Relaxed structures from a DFT study of Co(PF3) adsorbed on Si-terminated CoSi2(111)

They can include metastable forms and reference structures, such as a clean host or a free molecule. Learned potentials proposed many of the starting structures, and made any amorphous part.

A slab (Co37F3PSi72), relaxed in rev-vdW-DF2 with the first 54 atoms held:
113
Lattice="11.3475 0 0 -5.6737 9.8272 0 0 0 27.5" pbc="T T F"
Si 0 2.184 6
Si 3.783 2.184 6
Si 7.565 2.184 6
Si -1.891 5.46 6
Si 1.891 5.46 6
Si 5.674 5.46 6
Si -3.782 8.735 6
Si 0 8.735 6
Si 3.783 8.735 6
Co 1.891 1.092 6.772
Co 5.674 1.092 6.772
Co 9.456 1.092 6.772
Co 0 4.368 6.772
Co 3.783 4.368 6.772
Co 7.565 4.368 6.772
Co -1.891 7.643 6.772
Co 1.891 7.643 6.772
Co 5.674 7.643 6.772
Si 0 0 7.544
Si 3.783 0 7.544
Si 7.565 0 7.544
Si -1.891 3.276 7.544
Si 1.891 3.276 7.544
Si 5.674 3.276 7.544
Si -3.783 6.552 7.544
Si 0 6.552 7.544
Si 3.783 6.552 7.544
Si 1.891 1.092 9.088
Si 5.674 1.092 9.088
Si 9.456 1.092 9.088
Si 0 4.368 9.088
Si 3.783 4.368 9.088
Si 7.565 4.368 9.088
Si -1.891 7.643 9.088
Si 1.891 7.643 9.088
Si 5.674 7.643 9.088
Co 0 0 9.861
Co 3.783 0 9.861
Co 7.565 0 9.861
Co -1.891 3.276 9.861
Co 1.891 3.276 9.861
Co 5.674 3.276 9.861
Co -3.783 6.552 9.861
Co 0 6.552 9.861
Co 3.783 6.552 9.861
Si 0 2.184 10.633
Si 3.783 2.184 10.633
Si 7.565 2.184 10.633
Si -1.891 5.46 10.633
Si 1.891 5.46 10.633
Si 5.674 5.46 10.633
Si -3.782 8.735 10.633
Si 0 8.735 10.633
Si 3.783 8.735 10.633
Si -1.863 3.26 12.178
Si 1.927 3.259 12.179
Si 5.708 3.263 12.197
Si -3.754 6.529 12.197
Si 0.033 6.529 12.195
Si 3.82 6.53 12.198
Si -5.641 9.805 12.179
Si -1.862 9.811 12.196
Si 1.928 9.81 12.195
Co 0.027 2.168 12.919
Co 3.812 2.176 12.941
Co 7.597 2.175 12.944
Co -1.868 5.437 12.944
Co 1.927 5.438 12.943
Co -3.761 8.715 12.941
Co 0.028 8.719 12.93
Co 3.819 8.716 12.944
Co 5.705 5.442 12.958
Si 1.926 1.072 13.709
Si 5.698 1.084 13.705
Si 9.471 1.073 13.715
Si 0.025 4.365 13.713
Si 3.807 4.354 13.74
Si 7.59 4.354 13.743
Si -1.872 7.627 13.705
Si 1.919 7.628 13.706
Si 5.699 7.63 13.74
Si 0.028 2.17 15.138
Si 0.03 8.718 15.249
Si 3.798 2.164 15.26
Si 7.608 2.165 15.262
Si -1.853 5.434 15.262
Si 1.911 5.434 15.262
Si 5.704 5.443 15.278
Si -3.758 8.733 15.26
Si 3.816 8.733 15.263
Co 1.909 1.082 16.011
Co 5.703 1.088 16.001
Co 9.493 1.079 16.016
Co 0.03 4.344 16.014
Co -1.873 7.622 16.001
Co 1.929 7.623 16.004
Co 3.796 4.343 16.067
Co 7.611 4.342 16.073
Co 5.703 7.646 16.068
Si 5.697 3.262 16.699
Si -3.758 6.539 16.699
Si 0.024 6.548 16.665
Si 3.805 6.539 16.696
Si -1.863 9.812 16.66
Si 1.908 9.81 16.665
Si -1.887 3.274 16.848
Si 1.936 3.277 16.839
Si -5.652 9.788 16.845
Co 0.024 2.171 17.432
P 0.06 2.182 19.488
F 1.26 1.492 20.254
F 10.228 1.51 20.299
F 0.084 3.562 20.26

A slab (Co37F3PSi72), relaxed in rev-vdW-DF2 with the first 54 atoms held:
113
Lattice="11.3475 0 0 -5.6737 9.8272 0 0 0 27.5" pbc="T T F"
Si 0 2.184 6
Si 3.783 2.184 6
Si 7.565 2.184 6
Si -1.891 5.46 6
Si 1.891 5.46 6
Si 5.674 5.46 6
Si -3.782 8.735 6
Si 0 8.735 6
Si 3.783 8.735 6
Co 1.891 1.092 6.772
Co 5.674 1.092 6.772
Co 9.456 1.092 6.772
Co 0 4.368 6.772
Co 3.783 4.368 6.772
Co 7.565 4.368 6.772
Co -1.891 7.643 6.772
Co 1.891 7.643 6.772
Co 5.674 7.643 6.772
Si 0 0 7.544
Si 3.783 0 7.544
Si 7.565 0 7.544
Si -1.891 3.276 7.544
Si 1.891 3.276 7.544
Si 5.674 3.276 7.544
Si -3.783 6.552 7.544
Si 0 6.552 7.544
Si 3.783 6.552 7.544
Si 1.891 1.092 9.088
Si 5.674 1.092 9.088
Si 9.456 1.092 9.088
Si 0 4.368 9.088
Si 3.783 4.368 9.088
Si 7.565 4.368 9.088
Si -1.891 7.643 9.088
Si 1.891 7.643 9.088
Si 5.674 7.643 9.088
Co 0 0 9.861
Co 3.783 0 9.861
Co 7.565 0 9.861
Co -1.891 3.276 9.861
Co 1.891 3.276 9.861
Co 5.674 3.276 9.861
Co -3.783 6.552 9.861
Co 0 6.552 9.861
Co 3.783 6.552 9.861
Si 0 2.184 10.633
Si 3.783 2.184 10.633
Si 7.565 2.184 10.633
Si -1.891 5.46 10.633
Si 1.891 5.46 10.633
Si 5.674 5.46 10.633
Si -3.782 8.735 10.633
Si 0 8.735 10.633
Si 3.783 8.735 10.633
Si -1.863 3.253 12.197
Si 1.925 3.253 12.195
Si 5.712 3.254 12.198
Si -3.75 6.529 12.179
Si 0.029 6.535 12.196
Si 3.819 6.534 12.195
Si -5.645 9.811 12.178
Si -1.856 9.81 12.179
Si 1.925 9.814 12.197
Co 0.023 2.161 12.944
Co 3.818 2.162 12.943
Co -1.87 5.439 12.941
Co 1.92 5.443 12.93
Co 5.71 5.44 12.943
Co -3.755 8.72 12.919
Co 0.029 8.727 12.941
Co 3.814 8.727 12.944
Co 7.596 2.166 12.958
Si 1.916 1.089 13.713
Si 5.698 1.077 13.74
Si 9.482 1.077 13.744
Si 0.019 4.351 13.705
Si 3.81 4.352 13.707
Si 7.59 4.353 13.74
Si -1.856 7.623 13.709
Si 1.916 7.635 13.705
Si 5.689 7.624 13.714
Si -3.756 8.72 15.138
Si 1.921 5.442 15.249
Si 0.038 2.157 15.262
Si 3.802 2.158 15.263
Si 7.595 2.167 15.279
Si -1.867 5.457 15.26
Si 5.706 5.456 15.263
Si 0.014 8.715 15.26
Si 3.825 8.716 15.262
Co 1.921 1.068 16.014
Co 0.018 4.346 16.001
Co 3.82 4.346 16.005
Co -1.874 7.633 16.011
Co 1.919 7.639 16.001
Co 5.71 7.63 16.014
Co 5.687 1.066 16.068
Co 9.501 1.066 16.073
Co 7.594 4.369 16.068
Si -1.867 3.263 16.699
Si 1.915 3.271 16.665
Si 5.696 3.263 16.696
Si 0.028 6.535 16.66
Si 3.798 6.533 16.665
Si 1.914 9.813 16.699
Si 3.827 0.001 16.843
Si 7.587 6.512 16.844
Si -5.669 9.825 16.846
Co -3.759 8.722 17.431
P -3.746 8.717 19.488
F 1.926 0.264 20.272
F -2.55 8.033 20.263
F 6.417 8.025 20.275

A slab (Co37F3PSi72), relaxed in rev-vdW-DF2 with the first 54 atoms held:
113
Lattice="11.3475 0 0 -5.6737 9.8272 0 0 0 27.5" pbc="T T F"
Si 0 2.184 6
Si 3.783 2.184 6
Si 7.565 2.184 6
Si -1.891 5.46 6
Si 1.891 5.46 6
Si 5.674 5.46 6
Si -3.782 8.735 6
Si 0 8.735 6
Si 3.783 8.735 6
Co 1.891 1.092 6.772
Co 5.674 1.092 6.772
Co 9.456 1.092 6.772
Co 0 4.368 6.772
Co 3.783 4.368 6.772
Co 7.565 4.368 6.772
Co -1.891 7.643 6.772
Co 1.891 7.643 6.772
Co 5.674 7.643 6.772
Si 0 0 7.544
Si 3.783 0 7.544
Si 7.565 0 7.544
Si -1.891 3.276 7.544
Si 1.891 3.276 7.544
Si 5.674 3.276 7.544
Si -3.783 6.552 7.544
Si 0 6.552 7.544
Si 3.783 6.552 7.544
Si 1.891 1.092 9.088
Si 5.674 1.092 9.088
Si 9.456 1.092 9.088
Si 0 4.368 9.088
Si 3.783 4.368 9.088
Si 7.565 4.368 9.088
Si -1.891 7.643 9.088
Si 1.891 7.643 9.088
Si 5.674 7.643 9.088
Co 0 0 9.861
Co 3.783 0 9.861
Co 7.565 0 9.861
Co -1.891 3.276 9.861
Co 1.891 3.276 9.861
Co 5.674 3.276 9.861
Co -3.783 6.552 9.861
Co 0 6.552 9.861
Co 3.783 6.552 9.861
Si 0 2.184 10.633
Si 3.783 2.184 10.633
Si 7.565 2.184 10.633
Si -1.891 5.46 10.633
Si 1.891 5.46 10.633
Si 5.674 5.46 10.633
Si -3.782 8.735 10.633
Si 0 8.735 10.633
Si 3.783 8.735 10.633
Si -1.859 3.254 12.179
Si 1.92 3.259 12.196
Si 5.71 3.259 12.195
Si -3.755 6.535 12.178
Si 0.035 6.535 12.179
Si 3.816 6.538 12.197
Si -5.646 9.805 12.197
Si -1.859 9.804 12.195
Si 1.929 9.806 12.198
Co 0.021 2.163 12.941
Co 3.81 2.168 12.93
Co 7.601 2.164 12.944
Co -1.865 5.444 12.919
Co 1.92 5.452 12.941
Co 5.705 5.451 12.944
Co -3.76 8.713 12.944
Co 0.035 8.714 12.944
Co 3.813 8.718 12.958
Si 1.91 1.075 13.705
Si 5.7 1.077 13.707
Si 9.48 1.078 13.74
Si 0.035 4.348 13.709
Si 7.579 4.348 13.714
Si 3.806 4.36 13.705
Si -1.867 7.641 13.714
Si 1.915 7.629 13.74
Si 5.698 7.629 13.744
Si -1.865 5.444 15.139
Si 3.812 2.167 15.249
Si 0.024 2.182 15.26
Si 7.597 2.181 15.263
Si 1.905 5.44 15.26
Si 5.715 5.44 15.262
Si -3.745 8.709 15.262
Si 0.019 8.709 15.263
Si 3.812 8.718 15.278
Co 1.909 1.07 16.001
Co 5.71 1.071 16.004
Co 0.017 4.358 16.011
Co 3.81 4.363 16.001
Co 7.6 4.354 16.015
Co -1.862 7.62 16.015
Co 9.484 1.094 16.067
Co 1.903 7.618 16.067
Co 5.718 7.618 16.073
Si 1.919 3.26 16.66
Si 5.689 3.258 16.665
Si 3.805 6.538 16.699
Si -5.65 9.815 16.699
Si -1.868 9.823 16.665
Si 1.913 9.815 16.696
Si 9.477 3.237 16.843
Si -3.779 6.55 16.847
Si 0.044 6.553 16.843
Co -1.868 5.446 17.432
P -1.851 5.436 19.489
F 8.318 4.737 20.277
F -0.649 4.753 20.258
F -1.854 6.806 20.278
